Relaxed surfaces of HfTmN2 (R-3m)

Miller indices refer to the conventional cell with roughly a = 3.3 Å, c = 16.2 Å. A slab's termination, or an adsorbate's site, needn't be the most stable one. Unless it was free, the lattice is the bulk crystal's, which may come from another functional.

A (10-14) slab (7 Hf, 14 N and 7 Tm atoms), relaxed in r2SCAN:
28
Lattice="3.2661 0 0 0 6.5743 0 0 0 29.3054" pbc="T T F"
Tm 1.633 1.656 7.728
N 0 3.413 7.686
N 0 6.5 7.739
Hf 1.633 4.951 7.857
N 1.633 4.997 9.942
Hf 0 0.035 10.048
N 1.633 1.581 10.011
Tm 0 3.258 10.056
N 0 0.044 12.311
Hf 1.633 1.616 12.315
Tm 1.633 4.915 12.324
N 0 3.198 12.418
N 1.633 1.679 14.606
Hf 0 3.245 14.653
N 1.633 4.811 14.699
Tm 0 6.532 14.653
N 0 3.292 16.887
Tm 1.633 1.576 16.982
Hf 1.633 4.874 16.991
N 0 6.446 16.995
Tm 0 3.232 19.249
N 1.633 4.91 19.295
Hf 0 6.456 19.257
N 1.633 1.493 19.364
Hf 1.633 1.539 21.448
N 0 3.078 21.619
Tm 1.633 4.835 21.577
N 0 6.565 21.566

A (10-17) slab (14 Hf, 28 N and 14 Tm atoms), relaxed in r2SCAN:
56
Lattice="6.5321 0 0 -1.633 8.518 0 0 0 27.817" pbc="T T F"
Tm 0.002 4.778 7.641
N 1.529 3.365 8.277
N 5.004 3.368 8.286
Hf 3.261 2.078 8.676
Hf 0.004 1.9 8.781
N 1.659 0.508 9.031
N 4.883 0.466 8.978
Tm 1.637 7.363 9.345
Tm 4.888 7.314 9.388
N 0 5.63 9.823
N 3.267 5.708 10.008
Hf 1.668 4.226 10.307
Hf 4.87 4.217 10.31
N 0 2.598 10.747
N 3.27 2.625 10.692
Tm 1.644 0.948 11.292
Tm 4.888 0.945 11.285
N 1.63 7.84 11.687
N 4.904 7.841 11.697
Hf 0.005 6.318 12.073
Hf 3.264 6.35 12.122
N 1.634 4.801 12.499
N 4.9 4.8 12.494
Tm 0.002 3.163 13.032
Tm 3.265 3.172 13.017
N 1.633 1.537 13.543
N 4.9 1.542 13.543
Hf 3.262 0.001 13.913
Hf -1.629 8.517 13.904
N 0 6.981 14.274
N 3.265 6.976 14.274
Tm 4.901 5.346 14.8
Tm 1.631 5.355 14.785
N -0.001 3.717 15.318
N 3.265 3.718 15.324
Hf 1.628 2.2 15.745
Hf 4.902 2.168 15.695
N 0.003 0.678 16.13
N 3.262 0.677 16.12
Tm -0.011 7.57 16.525
Tm 3.277 7.573 16.532
N 1.633 5.92 17.071
N 4.895 5.893 17.125
Hf -0.035 4.292 17.51
Hf 3.295 4.301 17.507
N 4.898 2.81 17.809
N 1.633 2.888 17.994
Tm 3.277 1.204 18.429
Tm -0.004 1.155 18.472
N -0.026 8.01 18.786
N 3.282 8.052 18.839
Hf 1.629 6.618 19.036
Hf 4.904 6.44 19.141
N 3.161 5.15 19.531
N 0.104 5.153 19.54
Tm 1.631 3.74 20.176
